Relaxed structures: Pmc21 AlGaN2(100) [wurtzite (11-20)] on R-3c Ga2O3(01-12)

1 cell of AlGaN2(100) on 1 of Ga2O3(01-12), with [001] along [2-1-10]; the film is strained by −2.0% and −2.1% in the plane and +1.5% along its normal. The learned potential PET-MAD placed the film on the substrate, for up to three pairs of terminations. DFT then relaxed up to 6 Å on each side of the interface, with the rest of the substrate held and the rest of the film rigid, and the same atoms of each slab alone.

The strained slab of Pmc21 AlGaN2(100) [wurtzite (11-20)] alone (12 Al, 12 Ga and 24 N atoms), relaxed in r2SCAN+rVV10:
48
Lattice="4.9855 0 0 0 5.3197 0 0 0 30.72" pbc="T T F"
N 0.241 1.799 6.578
N 2.734 3.593 6.578
Al 1.999 1.971 6.797
Al 4.492 3.421 6.797
Ga 4.597 0.925 8.158
N 2.661 0.981 8.213
N 0.168 4.411 8.213
Ga 2.105 4.467 8.158
N 0.226 1.819 9.793
Al 2.097 1.814 9.816
N 2.718 3.574 9.794
Al 4.589 3.578 9.816
Ga 4.588 0.938 11.389
N 2.652 0.977 11.397
N 0.158 4.415 11.397
Ga 2.094 4.454 11.389
N 0.228 1.826 12.985
Al 2.096 1.807 12.986
N 2.719 3.567 12.986
Al 4.587 3.585 12.986
Ga 4.582 0.938 14.579
N 2.646 0.974 14.58
N 0.153 4.418 14.579
Ga 2.09 4.454 14.58
N 0.228 1.826 16.173
Al 2.096 1.807 16.173
N 2.719 3.567 16.174
Al 4.587 3.585 16.173
Ga 4.582 0.938 17.767
N 2.646 0.974 17.767
N 0.153 4.418 17.767
Ga 2.09 4.454 17.768
N 0.222 1.829 19.355
Al 2.092 1.808 19.356
N 2.714 3.563 19.355
Al 4.584 3.583 19.355
Ga 4.581 0.93 20.929
Ga 2.088 4.461 20.93
N 2.643 0.987 20.954
N 0.15 4.404 20.954
N 0.229 1.823 22.542
N 2.721 3.568 22.542
Al 2.095 1.825 22.57
Al 4.586 3.565 22.57
Ga 4.466 0.775 23.945
Ga 1.973 4.614 23.946
N 2.662 0.999 24.129
N 0.169 4.391 24.128

The interface (12 Al, 32 Ga, 24 N and 30 O atoms), relaxed in r2SCAN+rVV10:
98
Lattice="4.9855 0 0 0 5.3197 0 0 0 50.4" pbc="T T F"
O 1.763 0.865 7.308
O 0.734 3.525 7.309
Ga 2.32 2.64 7.734
Ga 0.178 5.299 7.733
O 4.029 1.434 8.298
O 3.454 4.095 8.297
Ga 2.539 0.275 9.109
Ga 4.943 2.933 9.109
O 1.713 2.186 9.541
O 0.785 4.846 9.54
O 3.261 0.429 10.894
O 4.22 3.087 10.894
Ga 2.491 2.326 11.266
Ga 0.003 4.985 11.264
O 0.98 1.133 12.022
O 1.513 3.793 12.022
Ga 0 2.605 12.787
Ga 2.493 5.265 12.787
O 3.249 1.842 13.124
O 4.229 4.502 13.124
O 1.736 0.101 14.552
O 0.756 2.76 14.552
Ga 2.493 1.997 14.889
Ga 0 4.657 14.889
O 4.005 0.809 15.653
O 3.473 3.469 15.653
Ga 0 2.281 16.418
Ga 2.493 4.941 16.418
O 1.736 1.518 16.755
O 0.756 4.178 16.755
O 4.229 2.437 18.183
O 3.249 5.097 18.183
Ga 2.493 1.674 18.52
Ga 0 4.333 18.52
O 0.981 0.483 19.279
O 1.511 3.14 19.285
Ga 0.005 1.951 20.046
Ga 2.486 4.61 20.049
O 3.258 1.193 20.374
O 4.224 3.853 20.376
O 0.751 2.102 21.814
O 1.733 4.778 21.797
Ga 2.509 1.361 22.121
Ga 4.96 4.023 22.129
O 4.002 0.164 22.931
O 3.454 2.825 22.91
Ga 0.015 1.604 23.66
Ga 2.432 4.321 23.721
O 0.629 3.67 23.938
O 1.864 0.904 23.965
N 0.118 1.769 25.641
Ga 2.07 1.859 25.601
Ga 4.67 3.608 25.617
N 2.773 3.685 25.565
Al 2.149 4.505 27.137
N 2.735 0.938 27.15
Al 4.595 0.932 27.171
N 0.289 4.52 27.168
Ga 4.62 3.612 28.749
N 2.686 3.665 28.739
N 0.182 1.773 28.757
Ga 2.115 1.822 28.75
N 2.75 0.927 30.337
Al 4.618 0.945 30.343
N 0.259 4.509 30.338
Al 2.128 4.49 30.335
N 0.187 1.78 31.929
Ga 2.124 1.817 31.93
Ga 4.616 3.62 31.929
N 2.68 3.656 31.93
N 2.753 0.929 33.524
Al 4.621 0.947 33.523
N 0.262 4.508 33.523
Al 2.131 4.489 33.523
N 0.187 1.78 35.117
Ga 2.124 1.817 35.117
Ga 4.616 3.62 35.117
N 2.68 3.656 35.117
N 2.753 0.929 36.711
Al 4.621 0.947 36.71
N 0.262 4.508 36.71
Al 2.131 4.489 36.711
N 0.194 1.778 38.297
Ga 2.13 1.818 38.304
Ga 4.622 3.619 38.303
N 2.687 3.659 38.298
N 2.749 0.933 39.9
Al 4.622 0.942 39.874
N 0.257 4.502 39.9
Al 2.13 4.493 39.876
N 0.203 1.779 41.477
Ga 2.138 1.827 41.531
Ga 4.63 3.608 41.533
N 2.696 3.655 41.479
Al 4.528 0.785 42.882
Al 2.037 4.651 42.883
N 2.772 0.95 43.105
N 0.281 4.487 43.105

The strained slab of Pmc21 AlGaN2(100) [wurtzite (11-20)] alone (12 Al, 12 Ga and 24 N atoms), relaxed in r2SCAN+rVV10:
48
Lattice="4.9855 0 0 0 5.3197 0 0 0 30.72" pbc="T T F"
N 0.21 1.765 6.589
N 2.703 3.673 6.589
Ga 2.02 1.965 6.755
Ga 4.513 3.473 6.755
Al 4.627 0.934 8.143
Al 2.134 4.504 8.143
N 2.763 0.927 8.175
N 0.271 4.511 8.174
N 0.188 1.77 9.768
Ga 2.124 1.823 9.781
Ga 4.617 3.615 9.78
N 2.681 3.669 9.768
N 2.754 0.928 11.364
Al 4.623 0.948 11.36
N 0.262 4.512 11.363
Al 2.13 4.492 11.36
N 0.19 1.782 12.953
Ga 2.127 1.818 12.953
Ga 4.619 3.621 12.953
N 2.683 3.658 12.953
N 2.756 0.93 14.547
Al 4.625 0.949 14.547
N 0.265 4.509 14.546
Al 2.134 4.49 14.547
N 0.19 1.782 16.14
Ga 2.127 1.818 16.141
Ga 4.619 3.621 16.14
N 2.683 3.658 16.141
N 2.756 0.93 17.735
Al 4.625 0.949 17.734
N 0.265 4.509 17.734
Al 2.134 4.49 17.735
N 0.198 1.779 19.321
Ga 2.133 1.82 19.327
Ga 4.626 3.62 19.326
N 2.69 3.66 19.322
N 2.752 0.935 20.924
Al 4.625 0.943 20.898
N 0.261 4.503 20.923
Al 2.133 4.495 20.899
N 0.206 1.781 22.501
N 2.7 3.657 22.503
Ga 2.141 1.828 22.555
Ga 4.634 3.61 22.556
Al 4.531 0.787 23.905
Al 2.04 4.652 23.907
N 2.776 0.951 24.129
N 0.284 4.488 24.129
